Relaxed structures from a DFT study of the etch step (*N)2(*NH)Si(OH) + H2O(g) → (*N)(*NH)Si(OH)2 + *NH (H2O breaking the Si-N back bond (to *N)) on β-Si3N4(0001) with 6.0 OH and 6.0 NH per nm²

They can include metastable forms, forms that only their symmetry keeps from distorting, and reference structures, such as a clean host or a free molecule. Many lattices were held, and may come from another functional. Learned potentials proposed many of the starting structures, and made any amorphous part.

A slab (38 H, 60 N, 10 O and 45 Si atoms), relaxed in r2SCAN+rVV10 with the first 60 atoms held:
153
Lattice="13.1581 0 0 -6.5791 11.3953 0 0 0 25" pbc="T T F"
H 10.907 0.976 6
H 6.859 1.361 6
H 1.971 1.461 6
H 4.328 4.775 6
H 0.28 5.159 6
H 8.55 5.26 6
H -2.251 8.573 6
H 6.859 8.958 6
H 1.971 9.058 6
H 4.546 1.866 6.36
H -0.657 2.727 6.36
H 9.269 3.005 6.359
H -2.033 5.664 6.36
H 5.922 6.525 6.36
H 2.689 6.803 6.359
H 4.546 9.463 6.36
H -0.657 10.323 6.36
H -3.89 10.602 6.359
N 8.772 0 7.197
Si 10.487 0.212 7.197
Si 7.731 1.379 7.197
Si 1.52 2.207 7.197
N -0.203 2.392 7.197
N 4.609 2.426 7.197
N 8.752 2.779 7.197
N 2.193 3.798 7.197
Si 3.908 4.011 7.197
Si 1.152 5.177 7.197
Si 8.099 6.006 7.197
N -1.97 6.225 7.197
N 6.376 6.191 7.197
N 2.173 6.577 7.197
N -4.386 7.597 7.197
Si -2.672 7.809 7.197
Si 7.731 8.975 7.197
Si 1.52 9.804 7.197
N -0.203 9.989 7.197
N 4.609 10.023 7.197
N -4.406 10.375 7.197
N 4.386 0 8.649
N 10.985 1.02 8.649
N 1.97 1.372 8.649
N 6.783 1.406 8.649
Si 5.059 1.591 8.649
Si -1.152 2.42 8.649
Si 9.251 3.586 8.649
N -2.193 3.799 8.649
N 4.406 4.818 8.649
N 0.203 5.205 8.649
N 8.549 5.171 8.649
Si -1.52 5.389 8.649
Si 5.427 6.218 8.649
Si 2.672 7.384 8.649
N 4.386 7.597 8.649
N -2.173 8.617 8.649
N 1.97 8.969 8.649
N 6.782 9.003 8.649
Si 5.059 9.188 8.649
Si -1.152 10.017 8.649
Si -3.908 11.183 8.649
N 8.772 0 10.118
Si 10.492 0.197 10.097
Si 7.741 1.39 10.096
Si 1.509 2.212 10.099
N -0.218 2.396 10.1
N 4.615 2.413 10.096
N 8.768 2.79 10.098
N 2.193 3.803 10.114
Si 3.913 3.999 10.093
Si 1.16 5.192 10.095
Si 8.086 6.007 10.098
N -1.968 6.206 10.098
N 6.359 6.193 10.099
N 2.185 6.591 10.1
N -4.383 7.594 10.115
Si -2.665 7.797 10.101
Si 7.739 8.981 10.097
Si 1.5 9.808 10.097
N -0.224 9.995 10.101
N 4.615 10.005 10.099
N -4.399 10.387 10.101
N 10.995 0.994 11.547
N 6.8 1.43 11.546
N 4.419 4.799 11.544
N 0.213 5.232 11.545
N 8.519 5.169 11.549
N 1.941 8.977 11.548
N 6.795 8.982 11.539
N 1.962 1.388 11.552
Si 5.079 1.583 11.554
Si -1.163 2.402 11.562
Si 9.245 3.602 11.562
Si -1.51 5.39 11.564
Si 5.419 6.209 11.563
Si 2.664 7.411 11.558
N -2.166 8.591 11.553
Si 5.084 9.181 11.561
Si -1.173 10.003 11.567
Si -3.923 11.196 11.569
N 4.381 0.003 11.654
N -2.191 3.797 11.664
N 4.383 7.596 11.663
N -4.461 10.341 12.936
Si 10.472 0.218 13.013
Si 7.731 1.358 13.014
Si 1.543 2.213 13.01
N -0.161 2.414 12.968
N 4.573 2.446 12.961
N 8.761 2.73 12.968
Si 3.888 4.016 12.99
Si 1.154 5.166 12.994
Si 8.112 6.01 13.018
N -2.01 6.245 12.972
N 6.401 6.198 12.982
N 2.172 6.544 12.966
Si -2.695 7.83 13.029
Si 7.728 8.954 13.013
Si 1.533 9.819 13.014
N -0.169 10.02 12.966
N 4.571 10.042 12.962
N 8.773 0.002 13.142
N 2.191 3.812 13.104
N 8.766 7.588 13.136
H 4.091 1.815 13.604
H 9.535 2.632 13.627
H -0.476 3.125 13.628
H -2.485 5.625 13.631
H 2.945 6.453 13.626
H 6.112 6.934 13.631
H 4.126 9.42 13.637
H -0.486 10.716 13.642
H -4.067 10.668 13.812
H 11.86 1.371 14.243
H 6.011 1.958 14.217
H 8.455 4.223 14.233
H 1.859 8.037 14.234
O 10.933 1.088 14.316
O 6.746 1.328 14.315
O 2.098 1.407 14.321
O 4.319 4.855 14.338
O 0.209 5.107 14.337
H 5.234 5.186 14.277
O 8.639 5.174 14.318
H -0.535 5.733 14.286
O -2.218 8.65 14.349
O 6.752 8.891 14.322
H -1.306 8.972 14.274
O 2.056 8.986 14.319
H 6.062 9.573 14.294
H 2.183 2.014 15.098
H 3.059 3.935 15.885
H 1.541 3.977 15.956
O 2.296 3.416 16.18

A slab (38 H, 60 N, 10 O and 45 Si atoms), relaxed in r2SCAN+rVV10 with the first 60 atoms held:
153
Lattice="13.1581 0 0 -6.5791 11.3953 0 0 0 25" pbc="T T F"
H 10.907 0.976 6
H 6.859 1.361 6
H 1.971 1.461 6
H 4.328 4.775 6
H 0.28 5.159 6
H 8.55 5.26 6
H -2.251 8.573 6
H 6.859 8.958 6
H 1.971 9.058 6
H 4.546 1.866 6.36
H -0.657 2.727 6.36
H 9.269 3.005 6.359
H -2.033 5.664 6.36
H 5.922 6.525 6.36
H 2.689 6.803 6.359
H 4.546 9.463 6.36
H -0.657 10.323 6.36
H -3.89 10.602 6.359
N 8.772 0 7.197
Si 10.487 0.212 7.197
Si 7.731 1.379 7.197
Si 1.52 2.207 7.197
N -0.203 2.392 7.197
N 4.609 2.426 7.197
N 8.752 2.779 7.197
N 2.193 3.798 7.197
Si 3.908 4.011 7.197
Si 1.152 5.177 7.197
Si 8.099 6.006 7.197
N -1.97 6.225 7.197
N 6.376 6.191 7.197
N 2.173 6.577 7.197
N -4.386 7.597 7.197
Si -2.672 7.809 7.197
Si 7.731 8.975 7.197
Si 1.52 9.804 7.197
N -0.203 9.989 7.197
N 4.609 10.023 7.197
N -4.406 10.375 7.197
N 4.386 0 8.649
N 10.985 1.02 8.649
N 1.97 1.372 8.649
N 6.783 1.406 8.649
Si 5.059 1.591 8.649
Si -1.152 2.42 8.649
Si 9.251 3.586 8.649
N -2.193 3.799 8.649
N 4.406 4.818 8.649
N 0.203 5.205 8.649
N 8.549 5.171 8.649
Si -1.52 5.389 8.649
Si 5.427 6.218 8.649
Si 2.672 7.384 8.649
N 4.386 7.597 8.649
N -2.173 8.617 8.649
N 1.97 8.969 8.649
N 6.782 9.003 8.649
Si 5.059 9.188 8.649
Si -1.152 10.017 8.649
Si -3.908 11.183 8.649
N 8.777 0.011 10.13
Si 10.501 0.215 10.113
Si 7.735 1.397 10.098
Si 1.506 2.211 10.083
N -0.217 2.402 10.114
N 4.626 2.418 10.094
N 8.765 2.79 10.097
N 2.188 3.801 10.147
Si 3.91 3.997 10.106
Si 1.158 5.194 10.108
Si 8.078 5.994 10.101
N -1.969 6.203 10.097
N 6.35 6.173 10.107
N 2.188 6.592 10.095
N 8.768 7.581 10.12
Si -2.67 7.789 10.094
Si 7.742 8.972 10.092
Si 1.511 9.815 10.093
N -0.214 9.988 10.097
N 4.62 10.017 10.101
N -4.374 10.35 10.081
N 2.034 1.312 11.413
N 6.786 1.44 11.548
Si 2.687 7.421 11.54
N -2.164 8.58 11.548
N 1.953 8.982 11.54
N 6.807 9.029 11.546
Si -3.879 11.152 11.532
N 11.005 1.008 11.584
Si 5.059 1.583 11.559
Si -1.102 2.409 11.617
Si 9.259 3.598 11.556
N -2.183 3.787 11.647
N 4.371 4.791 11.577
N 8.523 5.164 11.55
N 0.218 5.26 11.564
Si -1.509 5.375 11.56
Si 5.4 6.188 11.569
N 4.403 7.604 11.641
Si 5.092 9.189 11.557
Si -1.152 9.981 11.563
N -2.167 11.371 11.664
H 2.323 1.928 12.161
N 2.228 6.572 12.947
Si 10.448 0.203 13.006
Si 7.714 1.362 13.007
N 4.474 2.424 12.951
N 8.756 2.727 12.962
Si 1.134 5.266 13.041
Si 8.11 6.011 13.011
N -2.041 6.227 12.964
N 6.406 6.208 12.968
Si -2.7 7.813 13.014
Si 7.732 8.962 13.016
Si 1.533 9.799 13.012
N -0.167 9.982 12.976
N 4.559 10.033 12.969
N -4.394 10.332 12.962
N -0.224 2.401 13.092
Si 3.823 4.014 13.054
N 8.762 7.594 13.14
N 2.17 11.388 13.139
N 2.115 3.878 13.325
H 3.963 1.793 13.576
H 9.528 2.647 13.623
H -2.525 5.602 13.612
H 3.003 6.458 13.601
H 6.101 6.919 13.635
H 4.093 9.394 13.616
H -0.477 10.7 13.634
H -3.643 10.26 13.65
H -0.956 2.228 13.789
H 1.822 0.489 13.95
Si 1.159 2.642 14.089
H -0.658 5.939 14.101
H 5.964 1.929 14.218
H 8.436 4.227 14.226
H 5.304 5.152 14.209
H 6.033 9.579 14.244
O 10.899 1.072 14.339
O 2.112 1.341 14.33
O 6.726 1.328 14.307
O 4.383 4.865 14.333
O 8.633 5.176 14.314
O 0.158 5.447 14.338
H 1.903 8.04 14.266
O -2.233 8.666 14.322
O 6.746 8.922 14.315
H -1.313 8.972 14.25
O 2.079 8.994 14.325
H 10.468 0.824 15.163
O 0.638 3.042 15.576
H 0.29 3.943 15.613

A slab (38 H, 60 N, 10 O and 45 Si atoms), relaxed in r2SCAN+rVV10 with the first 60 atoms held:
153
Lattice="13.1581 0 0 -6.5791 11.3953 0 0 0 25" pbc="T T F"
H 10.907 0.976 6
H 6.859 1.361 6
H 1.971 1.461 6
H 4.328 4.775 6
H 0.28 5.159 6
H 8.55 5.26 6
H -2.251 8.573 6
H 6.859 8.958 6
H 1.971 9.058 6
H 4.546 1.866 6.36
H -0.657 2.727 6.36
H 9.269 3.005 6.359
H -2.033 5.664 6.36
H 5.922 6.525 6.36
H 2.689 6.803 6.359
H 4.546 9.463 6.36
H -0.657 10.323 6.36
H -3.89 10.602 6.359
N 8.772 0 7.197
Si 10.487 0.212 7.197
Si 7.731 1.379 7.197
Si 1.52 2.207 7.197
N -0.203 2.392 7.197
N 4.609 2.426 7.197
N 8.752 2.779 7.197
N 2.193 3.798 7.197
Si 3.908 4.011 7.197
Si 1.152 5.177 7.197
Si 8.099 6.006 7.197
N -1.97 6.225 7.197
N 6.376 6.191 7.197
N 2.173 6.577 7.197
N -4.386 7.597 7.197
Si -2.672 7.809 7.197
Si 7.731 8.975 7.197
Si 1.52 9.804 7.197
N -0.203 9.989 7.197
N 4.609 10.023 7.197
N -4.406 10.375 7.197
N 4.386 0 8.649
N 10.985 1.02 8.649
N 1.97 1.372 8.649
N 6.783 1.406 8.649
Si 5.059 1.591 8.649
Si -1.152 2.42 8.649
Si 9.251 3.586 8.649
N -2.193 3.799 8.649
N 4.406 4.818 8.649
N 0.203 5.205 8.649
N 8.549 5.171 8.649
Si -1.52 5.389 8.649
Si 5.427 6.218 8.649
Si 2.672 7.384 8.649
N 4.386 7.597 8.649
N -2.173 8.617 8.649
N 1.97 8.969 8.649
N 6.782 9.003 8.649
Si 5.059 9.188 8.649
Si -1.152 10.017 8.649
Si -3.908 11.183 8.649
N 8.772 0.015 10.131
Si 10.496 0.217 10.11
Si 7.729 1.402 10.102
Si 1.506 2.21 10.092
N -0.221 2.417 10.118
N 4.598 2.41 10.092
N 8.767 2.793 10.101
N 2.184 3.803 10.138
Si 3.902 3.999 10.105
Si 1.156 5.195 10.109
Si 8.076 5.99 10.101
N -1.97 6.204 10.098
N 6.349 6.172 10.107
N 2.186 6.595 10.097
N 8.765 7.573 10.121
Si -2.674 7.791 10.092
Si 7.747 8.967 10.088
Si 1.509 9.818 10.092
N -0.215 9.99 10.095
N 4.616 10.02 10.098
N -4.337 10.313 10.067
N 1.943 1.265 11.429
N 6.772 1.453 11.547
Si 2.686 7.43 11.539
N -2.167 8.585 11.546
N 1.948 8.989 11.541
N 6.807 9.04 11.542
Si -3.884 11.144 11.522
N 10.996 1.014 11.582
Si 5.039 1.593 11.564
Si -1.116 2.418 11.613
Si 9.255 3.6 11.564
N 4.367 4.793 11.572
N 8.522 5.166 11.553
N 0.217 5.265 11.57
Si -1.51 5.385 11.563
Si 5.397 6.188 11.568
N 4.402 7.609 11.638
Si 5.09 9.193 11.553
Si -1.16 9.99 11.554
N -2.18 11.379 11.642
N -2.183 3.794 11.668
H 1.215 1.338 12.139
Si 10.429 0.205 12.997
Si 7.696 1.372 13.01
N 4.463 2.421 12.961
N 8.749 2.73 12.967
Si 3.814 4.01 13.048
Si 1.134 5.292 13.048
Si 8.107 6.019 13.011
N -2.047 6.238 12.965
N 6.406 6.213 12.963
N 2.228 6.594 12.953
Si -2.704 7.823 13.013
Si 7.726 8.969 13.015
Si 1.519 9.807 13.011
N -0.181 9.997 12.971
N 4.548 10.037 12.964
N -4.407 10.349 12.964
N 8.734 0.001 13.139
N -0.164 2.307 13.052
N 8.758 7.604 13.138
N 2.11 3.912 13.34
H 3.866 1.798 13.517
H 9.517 2.65 13.632
H -2.531 5.612 13.612
H 3.011 6.46 13.595
H 6.093 6.913 13.637
H 4.078 9.397 13.607
H -3.649 10.27 13.645
H -0.486 10.718 13.627
H -0.847 1.966 13.743
H 1.879 0.509 14.024
Si 1.186 2.666 14.091
H -0.673 5.96 14.09
H 5.91 1.904 14.177
H 8.43 4.242 14.239
H 5.307 5.139 14.205
H -1.322 8.992 14.247
H 6.016 9.577 14.233
O 10.905 1.084 14.315
O 6.699 1.338 14.299
O 4.379 4.873 14.319
O 8.633 5.19 14.317
O 0.142 5.469 14.334
H 1.905 8.047 14.255
O -2.24 8.68 14.319
O 6.736 8.929 14.31
O 2.063 9.005 14.325
O 2.131 1.373 14.4
H 10.558 0.814 15.171
O 0.59 3.067 15.549
H 0.235 3.966 15.567

A slab (38 H, 60 N, 10 O and 45 Si atoms), relaxed in r2SCAN+rVV10 with the first 60 atoms held:
153
Lattice="13.1581 0 0 -6.5791 11.3953 0 0 0 25" pbc="T T F"
H 10.907 0.976 6
H 6.859 1.361 6
H 1.971 1.461 6
H 4.328 4.775 6
H 0.28 5.159 6
H 8.55 5.26 6
H -2.251 8.573 6
H 6.859 8.958 6
H 1.971 9.058 6
H 4.546 1.866 6.36
H -0.657 2.727 6.36
H 9.268 3.005 6.359
H -2.033 5.664 6.36
H 5.922 6.525 6.36
H 2.69 6.803 6.359
H 4.546 9.463 6.36
H -0.657 10.323 6.36
H -3.89 10.602 6.359
N 8.772 0 7.197
Si 10.487 0.212 7.197
Si 7.731 1.378 7.197
Si 1.52 2.207 7.197
N -0.203 2.392 7.197
N 4.609 2.426 7.197
N 8.752 2.779 7.197
N 2.193 3.798 7.197
Si 3.908 4.011 7.197
Si 1.152 5.177 7.197
Si 8.099 6.006 7.197
N -1.97 6.225 7.197
N 6.376 6.19 7.197
N 2.173 6.577 7.197
N -4.386 7.597 7.197
Si -2.672 7.809 7.197
Si 7.731 8.975 7.197
Si 1.52 9.804 7.197
N -0.203 9.989 7.197
N 4.609 10.023 7.197
N -4.406 10.375 7.197
N 4.386 0 8.649
N 10.985 1.02 8.649
N 1.97 1.372 8.649
N 6.782 1.406 8.649
Si 5.059 1.591 8.649
Si -1.152 2.42 8.649
Si 9.251 3.586 8.649
N -2.193 3.798 8.649
N 4.406 4.818 8.649
N 0.203 5.205 8.649
N 8.549 5.171 8.649
Si -1.52 5.39 8.649
Si 5.427 6.218 8.649
Si 2.672 7.384 8.649
N 4.386 7.597 8.649
N -2.173 8.617 8.649
N 1.97 8.969 8.649
N 6.782 9.003 8.649
Si 5.059 9.188 8.649
Si -1.152 10.017 8.649
Si -3.908 11.183 8.649
N 8.777 0.011 10.123
Si 10.501 0.21 10.11
Si 7.736 1.397 10.099
Si 1.503 2.212 10.084
N -0.218 2.401 10.113
N 4.622 2.416 10.096
N 8.767 2.792 10.1
Si 3.911 3.998 10.108
Si 1.159 5.196 10.107
Si 8.079 5.995 10.101
N -1.968 6.204 10.098
N 6.35 6.173 10.107
N 2.191 6.592 10.096
N 8.769 7.583 10.119
Si -2.669 7.792 10.095
Si 7.741 8.972 10.093
Si 1.512 9.816 10.093
N -0.214 9.991 10.097
N 4.619 10.014 10.1
N -4.379 10.354 10.083
N 2.189 3.801 10.152
N 2.004 1.315 11.433
N 6.789 1.443 11.549
Si 2.688 7.425 11.541
N -2.162 8.586 11.546
N 1.957 8.985 11.539
N 6.808 9.028 11.547
Si -3.884 11.156 11.534
N 11.015 0.998 11.574
Si 5.066 1.585 11.56
Si -1.12 2.402 11.604
Si 9.255 3.598 11.563
N 4.374 4.791 11.58
N 8.526 5.167 11.551
N 0.22 5.265 11.563
Si -1.507 5.38 11.558
Si 5.403 6.189 11.572
N 4.404 7.604 11.646
Si 5.091 9.192 11.561
Si -1.148 9.988 11.564
N -2.184 3.79 11.655
N -2.171 11.376 11.663
H 2.362 1.944 12.142
N 4.467 2.423 12.947
N 2.228 6.571 12.946
Si 10.465 0.216 13.028
Si 7.721 1.361 13.012
N 8.755 2.732 12.97
Si 1.14 5.265 13.036
Si 8.114 6.014 13.012
N -2.034 6.233 12.965
N 6.411 6.207 12.97
Si -2.695 7.819 13.012
Si 7.732 8.959 13.016
Si 1.545 9.813 13.011
N -0.159 9.992 12.972
N 4.575 10.041 12.973
N -4.398 10.335 12.965
N 8.763 0.004 13.121
N -0.269 2.488 13.111
Si 3.831 4.017 13.06
N 8.768 7.597 13.135
N 2.124 3.88 13.341
H 3.979 1.788 13.583
H 9.513 2.64 13.646
H -2.53 5.614 13.61
H 2.997 6.471 13.608
H 6.104 6.914 13.64
H 4.114 9.414 13.635
H -3.644 10.256 13.65
H -0.468 10.706 13.634
H -0.972 2.943 13.697
H 1.802 0.463 13.899
Si 1.159 2.642 14.089
H -0.652 5.942 14.096
H 5.978 1.934 14.234
H 5.317 5.146 14.219
O 2.057 1.312 14.318
O 6.726 1.317 14.304
H 8.443 4.242 14.257
O 4.395 4.859 14.34
O 8.647 5.19 14.318
O 0.151 5.427 14.329
H 1.887 8.054 14.275
O -2.231 8.674 14.32
O 6.754 8.911 14.32
H -1.311 8.98 14.254
O 2.084 9.003 14.321
H 6.029 9.555 14.26
O 10.83 1.034 14.396
H 11.764 1.2 14.566
O 0.624 3.036 15.574
H 0.344 3.958 15.65
